Relaxed surfaces of Ba3SiGa3 (Imm2)

Miller indices refer to the conventional cell with roughly a = 4.3 Å, b = 5.0 Å, c = 20.3 Å. A slab's termination, or an adsorbate's site, needn't be the most stable one. Unless it was free, the lattice is the bulk crystal's, which may come from another functional.

A (001) slab (6 Ba, 6 Ga and 2 Si atoms, net moment 1.1 μB), relaxed in r2SCAN with the first 6 atoms held:
14
Lattice="4.3565 0 0 0 5.027 0 0 0 33.3187" pbc="T T F"
Ga 0 2.513 12.828
Ga 2.178 2.513 14.185
Ba 0 0 15.273
Ba 2.178 2.513 18.046
Si 0 0 19.058
Ga 2.178 0 20.437
Ba 0 0 7.869
Si 2.178 2.513 8.939
Ga 0 2.513 10.286
Ba 2.178 0 11.521
Ba 0 2.513 21.664
Ga 2.178 0 22.977
Ga 0 0 24.3
Ba 2.178 2.513 25.464
